Relaxed surfaces of Cs3Al2H3F6 (P63/mmc)

Miller indices refer to the conventional cell with roughly a = 6.2 Å, c = 15.0 Å. A slab's termination, or an adsorbate's site, needn't be the most stable one. Unless it was free, the lattice is the bulk crystal's, which may come from another functional.

A (0001) slab (4 Al, 6 Cs, 12 F and 6 H atoms), relaxed in r2SCAN+rVV10:
28
Lattice="6.2304 0 0 -3.1152 5.3957 0 0 0 29.0592" pbc="T T F"
Cs 3.115 1.799 8.314
F 0 2.074 8.655
F -1.319 4.359 8.655
F 1.319 4.359 8.655
Al 0 3.597 9.498
Cs 0 0 10.82
H -1.134 2.943 10.775
H 1.134 2.943 10.775
H 0 4.906 10.775
Al 0 3.597 12.02
F 0 2.099 12.925
F -1.297 4.346 12.925
F 1.297 4.346 12.925
Cs 3.115 1.799 13.39
Cs 0 3.597 15.669
F 1.818 1.05 16.134
F 4.412 1.05 16.134
F 3.115 3.296 16.134
Al 3.115 1.799 17.039
Cs 0 0 18.24
H 3.115 0.489 18.284
H 1.982 2.453 18.284
H 4.249 2.453 18.284
Al 3.115 1.799 19.561
F 1.796 1.037 20.404
F 4.434 1.037 20.404
F 3.115 3.322 20.404
Cs 0 3.597 20.745

A (10-10) slab (8 Al, 12 Cs, 24 F and 12 H atoms), relaxed in r2SCAN+rVV10:
56
Lattice="6.2304 0 0 0 14.9796 0 0 0 27.1714" pbc="T T F"
Cs 0 11.235 8.268
H 3.115 11.235 8.763
F 1.788 9.104 9.327
F 4.443 9.104 9.327
F 1.788 13.365 9.327
F 4.443 13.365 9.327
Al 3.115 9.985 10.045
Al 3.115 12.485 10.045
Cs 3.115 1.094 10.073
Cs 3.115 6.396 10.073
F 0 1.557 10.201
F 0 5.933 10.201
H 1.983 11.235 10.723
H 4.247 11.235 10.723
H 1.139 3.745 11.035
H 5.091 3.745 11.035
F 3.115 9.084 11.55
F 3.115 13.386 11.55
Al 0 2.498 11.667
Al 0 4.992 11.667
Cs 0 8.666 11.873
Cs 0 13.803 11.873
F 1.297 1.604 12.452
F 4.934 1.604 12.452
F 1.297 5.886 12.452
F 4.934 5.886 12.452
H 0 3.745 12.987
Cs 3.115 3.745 13.523
Cs 3.115 11.235 13.648
H 0 11.235 14.185
F 1.297 9.094 14.72
F 4.934 9.094 14.72
F 1.297 13.376 14.72
F 4.934 13.376 14.72
Cs 0 1.176 15.299
Cs 0 6.314 15.299
Al 0 9.988 15.505
Al 0 12.482 15.505
F 3.115 1.594 15.621
F 3.115 5.896 15.621
H 1.139 11.235 16.136
H 5.091 11.235 16.136
H 1.983 3.745 16.448
H 4.247 3.745 16.448
F 0 9.047 16.97
F 0 13.422 16.97
Al 3.115 2.495 17.127
Al 3.115 4.995 17.127
Cs 3.115 8.584 17.098
Cs 3.115 13.886 17.098
F 1.788 1.614 17.844
F 4.443 1.614 17.844
F 1.788 5.876 17.844
F 4.443 5.876 17.844
H 3.115 3.745 18.408
Cs 0 3.745 18.903

A (21-30) slab (24 Al, 36 Cs, 72 F and 36 H atoms), relaxed in r2SCAN+rVV10 with the first 62 atoms held:
168
Lattice="14.9796 0 0 0 16.4841 0 0 0 29.7248" pbc="T T F"
F 1.601 5.201 12.764
F 5.889 5.201 12.764
Cs 3.745 11.774 12.823
Cs 11.235 11.774 12.823
F 9.09 1.863 12.882
F 13.379 1.863 12.882
H 3.745 3.855 13.195
F 9.09 9.717 13.219
F 13.379 9.717 13.219
F 1.601 16.29 13.278
F 5.889 16.29 13.278
H 3.745 14.879 13.377
Cs 1.15 8.242 13.503
Cs 6.34 8.242 13.503
Al 9.985 8.242 13.503
Al 12.484 8.242 13.503
H 11.235 6.96 13.75
H 3.745 5.992 13.936
Al 2.495 4.71 14.183
Al 4.994 4.71 14.183
Cs 8.64 4.71 14.183
Cs 13.829 4.71 14.183
H 11.235 14.557 14.308
F 9.09 13.146 14.407
F 13.379 13.146 14.407
F 1.601 3.235 14.466
F 5.889 3.235 14.466
H 11.235 9.097 14.49
F 1.601 11.088 14.803
F 5.889 11.088 14.803
Cs 3.745 1.177 14.862
Cs 11.235 1.177 14.862
F 9.09 7.751 14.922
F 13.379 7.751 14.922
H 3.745 9.742 15.235
F 1.601 5.693 15.318
F 5.889 5.693 15.318
F 9.09 15.604 15.258
F 13.379 15.604 15.258
H 3.745 4.282 15.417
Cs 1.15 14.129 15.542
Cs 6.34 14.129 15.542
Al 9.985 14.129 15.542
Al 12.484 14.129 15.542
H 11.235 12.847 15.789
H 3.745 11.879 15.975
Al 2.495 10.597 16.222
Al 4.994 10.597 16.222
Cs 8.64 10.597 16.222
Cs 13.829 10.597 16.222
H 11.235 3.96 16.348
F 9.09 2.549 16.446
F 13.379 2.549 16.446
F 1.601 9.122 16.506
F 5.889 9.122 16.506
H 11.235 14.984 16.529
F 1.601 0.492 16.842
F 5.889 0.492 16.842
Cs 3.745 7.065 16.902
Cs 11.235 7.065 16.902
F 9.09 13.638 16.961
F 13.379 13.638 16.961
H 11.235 13.362 8.277
F 9.031 11.927 8.437
F 13.439 11.927 8.437
Cs 11.235 16.423 8.715
F 1.548 10.066 8.808
F 5.942 10.066 8.808
H 3.745 8.655 9.191
F 9.105 14.451 9.227
F 13.364 14.451 9.227
Al 9.987 12.949 9.459
Al 12.482 12.949 9.459
Cs 1.114 12.962 9.496
Cs 6.376 12.962 9.496
H 11.235 11.672 9.791
H 3.745 10.777 9.986
Al 2.496 9.486 10.136
Al 4.994 9.486 10.136
H 11.235 2.779 10.245
Cs 8.554 9.608 10.193
Cs 13.915 9.608 10.193
F 9.098 1.331 10.349
F 13.371 1.331 10.349
F 1.609 7.996 10.46
F 5.881 7.996 10.46
H 11.235 13.825 10.489
F 1.578 15.836 10.728
F 5.912 15.836 10.728
Cs 11.235 5.806 10.793
Cs 3.745 6.059 10.752
F 9.088 12.505 10.926
F 13.381 12.505 10.926
H 3.745 14.471 11.147
F 9.094 3.837 11.216
F 13.376 3.837 11.216
F 1.596 10.419 11.342
F 5.894 10.419 11.342
H 3.745 9.022 11.415
Al 9.986 2.348 11.451
Al 12.483 2.348 11.451
Cs 1.064 2.222 11.614
Cs 6.426 2.222 11.614
H 11.235 1.07 11.727
H 3.745 0.131 11.915
Al 2.5 15.321 12.116
Al 4.99 15.321 12.116
Cs 8.672 15.263 12.145
Cs 13.797 15.263 12.145
F 9.118 7.251 12.342
F 13.352 7.251 12.342
H 11.235 8.665 12.26
F 1.595 13.849 12.411
F 5.895 13.849 12.411
H 11.235 3.211 12.46
F 9.085 4.99 17.314
F 13.384 4.99 17.314
H 3.745 15.628 17.265
F 1.628 11.588 17.383
F 5.862 11.588 17.383
H 3.745 10.174 17.465
Al 9.99 3.518 17.609
Al 12.48 3.518 17.609
Cs 1.182 3.576 17.579
Cs 6.308 3.576 17.579
H 11.235 2.224 17.809
H 3.745 1.284 17.998
Cs 8.554 0.133 18.111
Cs 13.915 0.133 18.111
Al 2.496 0.007 18.274
Al 4.993 0.007 18.274
H 11.235 9.817 18.309
F 9.086 8.42 18.383
F 13.384 8.42 18.383
F 1.604 15.002 18.509
F 5.886 15.002 18.509
H 11.235 4.368 18.578
F 1.598 6.334 18.799
F 5.892 6.334 18.799
Cs 3.745 13.033 18.932
F 9.068 3.003 18.997
F 13.402 3.003 18.997
Cs 11.235 12.78 18.973
H 3.745 5.014 19.236
F 9.098 10.843 19.265
F 13.371 10.843 19.265
F 1.608 1.024 19.376
F 5.882 1.024 19.376
Cs 1.065 9.231 19.531
Cs 6.425 9.231 19.531
H 3.745 16.06 19.48
Al 9.986 9.353 19.589
Al 12.483 9.353 19.589
H 11.235 8.062 19.738
H 3.745 7.167 19.934
Cs 8.603 5.877 20.229
Cs 13.866 5.877 20.229
Al 2.497 5.89 20.266
Al 4.992 5.89 20.266
F 1.616 4.388 20.498
F 5.874 4.388 20.498
H 11.235 10.184 20.534
F 9.038 8.773 20.916
F 13.432 8.773 20.916
Cs 3.745 2.416 21.01
F 1.541 6.912 21.288
F 5.949 6.912 21.288
H 3.745 5.477 21.448

A (11-20) slab (16 Al, 24 Cs, 48 F and 24 H atoms), relaxed in r2SCAN+rVV10:
112
Lattice="10.7914 0 0 0 14.9796 0 0 0 28.3266" pbc="T T F"
F 0.911 1.553 8.368
F 0.911 5.937 8.368
F 9.88 9.043 8.368
F 9.88 13.426 8.368
H 2.335 3.745 8.498
H 8.456 11.235 8.498
Cs 5.202 3.745 9.389
Cs 5.589 11.235 9.389
Cs 9.068 1.067 9.576
F 3.231 1.62 9.629
Al 1.708 2.5 9.581
Al 1.708 4.989 9.581
F 3.231 5.87 9.629
Cs 9.068 6.423 9.576
Cs 1.723 8.556 9.576
F 7.56 9.109 9.629
Al 9.084 9.99 9.581
Al 9.084 12.479 9.581
F 7.56 13.36 9.629
Cs 1.723 13.913 9.576
H 0.398 3.745 9.668
H 10.393 11.235 9.668
H 2.388 3.745 10.752
H 8.403 11.235 10.752
F 1.002 1.597 10.931
F 1.002 5.893 10.931
F 9.79 9.087 10.931
F 9.79 13.383 10.931
F 6.395 1.622 11.165
F 6.395 5.868 11.165
F 4.396 9.112 11.165
F 4.396 13.358 11.165
H 7.8 3.745 11.372
H 2.991 11.235 11.372
F 8.624 1.601 12.534
Al 7.122 2.497 12.495
H 5.809 3.745 12.471
Al 7.122 4.993 12.495
F 8.624 5.888 12.534
F 2.167 9.091 12.534
Al 3.669 9.986 12.495
H 4.982 11.235 12.471
Al 3.669 12.483 12.495
F 2.167 13.378 12.534
Cs 3.534 1.173 12.645
Cs 3.534 6.316 12.645
Cs 7.258 8.663 12.645
Cs 7.258 13.806 12.645
Cs 10.739 3.745 12.687
Cs 0.053 11.235 12.687
H 7.75 3.745 13.632
H 3.042 11.235 13.632
F 6.357 1.598 13.782
F 6.357 5.892 13.782
F 4.435 9.088 13.782
F 4.435 13.382 13.782
F 0.961 1.598 14.544
F 0.961 5.892 14.544
F 9.83 9.088 14.544
F 9.83 13.382 14.544
H 2.354 3.745 14.695
H 8.437 11.235 14.695
Cs 5.343 3.745 15.639
Cs 5.449 11.235 15.639
Cs 8.93 1.173 15.682
Cs 8.93 6.316 15.682
Cs 1.862 8.663 15.682
Cs 1.862 13.806 15.682
F 3.228 1.601 15.792
Al 1.726 2.497 15.832
Al 1.726 4.993 15.832
F 3.228 5.888 15.792
F 7.563 9.091 15.792
Al 9.065 9.986 15.832
Al 9.065 12.483 15.832
F 7.563 13.378 15.792
H 0.413 3.745 15.856
H 10.378 11.235 15.856
H 2.405 3.745 16.955
H 8.387 11.235 16.955
F 1 1.622 17.162
F 1 5.868 17.162
F 9.792 9.112 17.162
F 9.792 13.358 17.162
F 6.397 1.597 17.395
F 6.397 5.893 17.395
F 4.394 9.087 17.395
F 4.394 13.383 17.395
H 7.784 3.745 17.575
H 3.007 11.235 17.575
F 8.627 1.62 18.697
Al 7.103 2.5 18.746
H 5.794 3.745 18.658
Al 7.103 4.989 18.746
F 8.627 5.87 18.697
F 2.164 9.109 18.697
Al 3.688 9.99 18.746
H 4.998 11.235 18.658
Al 3.688 12.479 18.746
F 2.164 13.36 18.697
Cs 3.672 1.067 18.751
Cs 3.672 6.423 18.751
Cs 7.119 8.556 18.751
Cs 7.119 13.913 18.751
Cs 10.598 3.745 18.938
Cs 0.193 11.235 18.938
H 7.731 3.745 19.829
H 3.061 11.235 19.829
F 6.307 1.553 19.959
F 6.307 5.937 19.959
F 4.485 9.043 19.959
F 4.485 13.426 19.959

A (0001) slab (8 Al, 12 Cs, 24 F and 12 H atoms), relaxed in r2SCAN+rVV10 with the first 28 atoms held:
56
Lattice="6.2304 0 0 -3.1152 5.3957 0 0 0 44.0388" pbc="T T F"
Cs 0 3.597 15.68
F 1.815 1.048 16.13
F 4.416 1.048 16.13
F 3.115 3.3 16.13
Al 3.115 1.799 17.025
Cs 0 0 18.275
H 3.115 0.493 18.275
H 1.984 2.452 18.275
H 4.246 2.452 18.275
Al 3.115 1.799 19.524
F 1.815 1.048 20.419
F 4.416 1.048 20.419
F 3.115 3.3 20.419
Cs 0 3.597 20.869
Cs 3.115 1.799 23.17
F 0 2.095 23.62
F -1.301 4.348 23.62
F 1.301 4.348 23.62
Al 0 3.597 24.515
Cs 0 0 25.764
H -1.131 2.944 25.764
H 1.131 2.944 25.764
H 0 4.903 25.764
Al 0 3.597 27.014
F 0 2.095 27.909
F -1.301 4.348 27.909
F 1.301 4.348 27.909
Cs 3.115 1.799 28.359
Cs 3.115 1.799 8.32
F 0 2.074 8.659
F -1.319 4.359 8.659
F 1.319 4.359 8.659
Al 0 3.597 9.502
Cs 0 0 10.823
H -1.133 2.943 10.779
H 1.133 2.943 10.779
H 0 4.906 10.779
Al 0 3.597 12.024
F 0 2.099 12.929
F -1.297 4.346 12.929
F 1.297 4.346 12.929
Cs 3.115 1.799 13.388
Cs 0 3.597 30.651
F 1.818 1.049 31.11
F 4.413 1.049 31.11
F 3.115 3.297 31.11
Al 3.115 1.799 32.015
Cs 0 0 33.216
H 3.115 0.49 33.26
H 1.982 2.453 33.26
H 4.249 2.453 33.26
Al 3.115 1.799 34.537
F 1.796 1.037 35.379
F 4.435 1.037 35.379
F 3.115 3.322 35.379
Cs 0 3.597 35.719

A (10-10) slab (12 Al, 18 Cs, 36 F and 18 H atoms), relaxed in r2SCAN+rVV10 with the first 32 atoms held:
84
Lattice="6.2304 0 0 0 14.9796 0 0 0 32.5671" pbc="T T F"
H 0 3.745 13.093
Cs 3.115 3.745 13.586
Cs 3.115 11.235 13.586
H 0 11.235 14.078
F 1.301 9.09 14.633
F 4.93 9.09 14.633
F 1.301 13.379 14.633
F 4.93 13.379 14.633
Cs 0 1.15 15.384
Cs 0 6.34 15.384
Al 0 9.985 15.384
Al 0 12.484 15.384
F 3.115 1.601 15.681
F 3.115 5.889 15.681
H 1.131 11.235 16.037
H 5.099 11.235 16.037
H 1.984 3.745 16.53
H 4.246 3.745 16.53
F 0 9.09 16.886
F 0 13.379 16.886
Al 3.115 2.495 17.183
Al 3.115 4.994 17.183
Cs 3.115 8.64 17.183
Cs 3.115 13.829 17.183
F 1.815 1.601 17.934
F 4.416 1.601 17.934
F 1.815 5.889 17.934
F 4.416 5.889 17.934
H 3.115 3.745 18.489
Cs 0 3.745 18.981
Cs 0 11.235 18.981
H 3.115 11.235 19.474
Cs 0 11.235 8.214
H 3.115 11.235 8.707
F 1.788 9.099 9.275
F 4.442 9.099 9.275
F 1.788 13.371 9.275
F 4.442 13.371 9.275
Al 3.115 9.983 9.987
Al 3.115 12.486 9.987
Cs 3.115 1.105 10.132
Cs 3.115 6.385 10.132
F 0 1.573 10.276
F 0 5.917 10.276
H 1.983 11.235 10.663
H 4.247 11.235 10.663
H 1.139 3.745 11.129
H 5.091 3.745 11.129
F 3.115 9.087 11.498
F 3.115 13.382 11.498
Al 0 2.499 11.754
Al 0 4.991 11.754
Cs 0 8.654 11.817
Cs 0 13.815 11.817
F 1.298 1.599 12.526
F 4.933 1.599 12.526
F 1.298 5.891 12.526
F 4.933 5.891 12.526
F 1.818 9.089 20.041
F 4.413 9.089 20.041
F 1.818 13.381 20.041
F 4.413 13.381 20.041
Cs 3.115 1.164 20.75
Cs 3.115 6.325 20.75
Al 3.115 9.988 20.813
Al 3.115 12.481 20.813
F 0 1.597 21.069
F 0 5.893 21.069
H 1.976 11.235 21.438
H 4.254 11.235 21.438
H 1.132 3.745 21.904
H 5.098 3.745 21.904
F 3.115 9.062 22.291
F 3.115 13.407 22.291
Cs 0 8.594 22.435
Cs 0 13.875 22.435
Al 0 2.494 22.58
Al 0 4.996 22.58
F 1.327 1.609 23.292
F 4.903 1.609 23.292
F 1.327 5.881 23.292
F 4.903 5.881 23.292
H 0 3.745 23.86
Cs 3.115 3.745 24.353
